Relaxed point defects in Cu2ZnGeS4 (Pmn21)

Each is one defect in a periodic cell, named by the atoms that it adds and removes. Nearby atoms may have rearranged, and its site needn't be the most stable one. Unless it was free, the lattice is the bulk crystal's, which may come from another functional.

One interstitial H atom (Cu16Ge8HS32Zn8, charge +1), loosely relaxed in r2SCAN:
65
Lattice="7.4137 6.4823 -6.1696 7.4137 -6.4823 -6.1696 -7.4137 6.4823 -6.1696" pbc="T T T"
S 7.39 4.375 -16.311
S 5.476 7.497 -16.26
Cu 5.543 5.358 -15.425
S 11.115 2.038 -13.233
S 3.677 2.087 -13.2
S 1.799 5.437 -13.159
S 5.594 5.399 -13.159
S 3.684 8.562 -13.228
S 7.389 2.194 -13.133
Cu 1.816 1.077 -12.351
Cu 12.986 1.08 -12.361
Zn 3.68 4.254 -12.383
Ge 7.391 4.291 -12.366
Cu 5.534 1.109 -12.334
Cu 9.243 1.103 -12.346
Cu 5.492 7.516 -12.332
Cu 1.82 7.584 -12.347
S -0.018 4.403 -10.158
S 3.707 -2.235 -10.051
S 7.4 -2.081 -10.119
S 1.876 1.022 -10.072
S 5.492 1.04 -10.068
S 9.28 1.048 -10.076
S 7.401 4.384 -10.125
S -1.918 7.527 -10.062
S 1.876 7.524 -10.08
S 5.502 7.512 -10.072
S 11.096 -2.218 -10.027
S 3.686 4.26 -10.041
Zn -0.035 2.21 -9.493
Cu 1.847 -1.137 -9.305
Cu 5.533 -1.105 -9.251
Cu 9.256 -1.092 -9.252
Ge 3.683 2.146 -9.326
Ge 11.093 2.139 -9.313
Zn 7.385 2.218 -9.292
Cu -1.879 5.375 -9.27
Cu 1.84 5.38 -9.272
Cu 5.541 5.363 -9.26
Ge 3.686 8.618 -9.309
Zn -0.014 8.699 -9.306
S 3.68 2.138 -7.061
S -0.223 2.31 -7.066
S 7.401 -4.263 -6.975
S 1.811 -1.155 -7.033
S 5.579 -1.057 -6.988
S 7.373 2.192 -6.955
S -5.627 5.41 -6.981
S -1.854 5.446 -6.998
S 1.799 5.435 -7.001
S 5.594 5.419 -6.993
H 1.05 1.905 -6.684
Zn 3.729 -2.299 -6.225
Ge 7.403 -2.146 -6.24
Cu 5.494 1.094 -6.159
Zn -3.745 4.24 -6.211
Zn 3.708 4.294 -6.181
Ge 7.392 4.303 -6.218
Ge -0.032 4.462 -6.18
Cu 2.393 0.702 -5.985
S 3.697 -2.235 -3.885
S 1.893 1.031 -3.854
Cu 1.852 -1.138 -3.076
Zn -0.042 2.222 -3.143
Ge 3.705 2.159 -3.102

One interstitial H atom (Cu16Ge8HS32Zn8, charge -1), loosely relaxed in r2SCAN:
65
Lattice="7.4137 6.4823 -6.1696 7.4137 -6.4823 -6.1696 -7.4137 6.4823 -6.1696" pbc="T T T"
S 7.346 4.247 -16.292
S 5.416 7.542 -16.227
Cu 5.552 5.377 -15.419
S 3.754 2.114 -13.196
S 11.117 2.103 -13.223
S 5.625 5.441 -13.154
S 3.717 8.58 -13.2
S 7.429 2.224 -13.116
S 1.83 5.426 -13.142
Cu 1.878 1.123 -12.529
Ge 7.434 4.343 -12.384
Cu 5.603 1.092 -12.303
Cu 9.271 1.104 -12.329
Cu 12.971 1.117 -12.337
Zn 3.733 4.28 -12.29
Cu 1.869 7.573 -12.323
Cu 5.596 7.594 -12.348
H 0.121 0.223 -10.885
S 1.279 0.761 -10.343
S 7.419 -2.077 -10.136
S 9.268 1.06 -10.055
S 0.031 4.422 -10.126
S 7.443 4.422 -10.136
S 1.92 7.516 -10.057
S 5.522 7.561 -10.074
S 3.705 -2.178 -10.025
S 11.112 -2.201 -10.02
S 5.611 1.068 -10.047
S 3.787 4.284 -10.005
S -1.912 7.488 -10.032
Cu 5.568 -1.064 -9.251
Ge 3.57 2.016 -9.341
Ge 11.051 2.159 -9.283
Zn -0.115 2.274 -9.282
Zn 7.393 2.254 -9.295
Zn -0.003 8.602 -9.274
Ge 3.711 8.659 -9.305
Cu 1.792 -1.204 -9.244
Cu 9.265 -1.09 -9.24
Cu -1.856 5.339 -9.235
Cu 1.932 5.35 -9.249
Cu 5.599 5.404 -9.236
S 7.385 -4.237 -7.001
S 1.83 -1.028 -6.991
S 5.619 -1.037 -6.976
S 3.799 2.132 -6.986
S 0.04 2.224 -6.961
S 7.44 2.198 -6.956
S -5.584 5.39 -7.011
S -1.793 5.429 -6.975
S 1.835 5.438 -6.974
S 5.638 5.447 -6.965
Zn 3.72 -2.212 -6.225
Ge 7.424 -2.144 -6.212
Cu 1.935 1.129 -6.181
Zn 3.739 4.245 -6.198
Zn -3.687 4.264 -6.199
Ge 0.026 4.337 -6.213
Ge 7.424 4.294 -6.207
Cu 5.605 1.093 -6.124
S 3.712 -2.22 -3.88
S 1.899 1.068 -3.893
Zn -0.002 2.251 -3.16
Cu 1.883 -1.087 -3.106
Ge 3.713 2.166 -3.114

One interstitial H atom (Cu16Ge8HS32Zn8, atomic moments summing to 0.7 μB), loosely relaxed in r2SCAN:
65
Lattice="7.4137 6.4823 -6.1696 7.4137 -6.4823 -6.1696 -7.4137 6.4823 -6.1696" pbc="T T T"
S 7.389 4.375 -16.313
S 5.458 7.49 -16.28
Cu 5.537 5.356 -15.435
S 3.672 2.091 -13.21
S 11.133 2.079 -13.24
S 5.574 5.363 -13.168
S 3.683 8.56 -13.228
S 7.392 2.184 -13.123
S 1.804 5.444 -13.122
Cu 1.826 1.066 -12.359
Cu 12.975 1.072 -12.372
Zn 3.672 4.239 -12.379
Ge 7.384 4.285 -12.373
Cu 1.816 7.602 -12.35
Cu 5.528 1.104 -12.334
Cu 9.268 1.133 -12.339
Cu 5.467 7.472 -12.324
S 3.705 -2.232 -10.06
S 1.899 1.014 -10.088
S 5.495 1.037 -10.064
S 9.282 1.043 -10.07
S -0.013 4.387 -10.14
S 7.401 4.381 -10.131
S -1.917 7.537 -10.065
S 1.874 7.542 -10.088
S 5.503 7.516 -10.065
S 11.091 -2.218 -10.037
S 7.388 -2.057 -9.98
S 3.695 4.249 -10.049
Zn -0.027 2.17 -9.482
Cu 1.848 -1.138 -9.306
Ge 3.691 2.142 -9.319
Ge 11.092 2.136 -9.312
Zn 7.389 2.212 -9.296
Cu -1.888 5.379 -9.273
Cu 1.861 5.392 -9.293
Cu 5.541 5.364 -9.263
Ge 3.687 8.628 -9.314
Zn -0.017 8.699 -9.298
Cu 5.505 -1.094 -9.213
Cu 9.271 -1.089 -9.217
S -0.264 2.14 -7.158
S 3.681 2.142 -7.055
S 1.801 -1.148 -7.033
S 7.374 2.199 -6.962
S -5.62 5.402 -6.985
S 5.598 5.414 -6.997
S -1.906 5.47 -7.014
S 1.915 5.52 -7.044
S 7.402 -4.273 -6.948
S 5.574 -1.039 -6.949
H 1.025 1.875 -6.743
Zn 3.72 -2.275 -6.221
Ge 7.401 -2.148 -6.222
Cu 5.5 1.117 -6.156
Zn -3.714 4.257 -6.233
Zn 3.686 4.323 -6.203
Ge 7.395 4.311 -6.224
Ge 0.007 4.435 -6.17
Cu 2.376 0.713 -5.986
S 3.693 -2.239 -3.888
S 1.887 1.038 -3.852
Cu 1.852 -1.134 -3.08
Ge 3.702 2.165 -3.11
Zn -0.046 2.255 -3.122
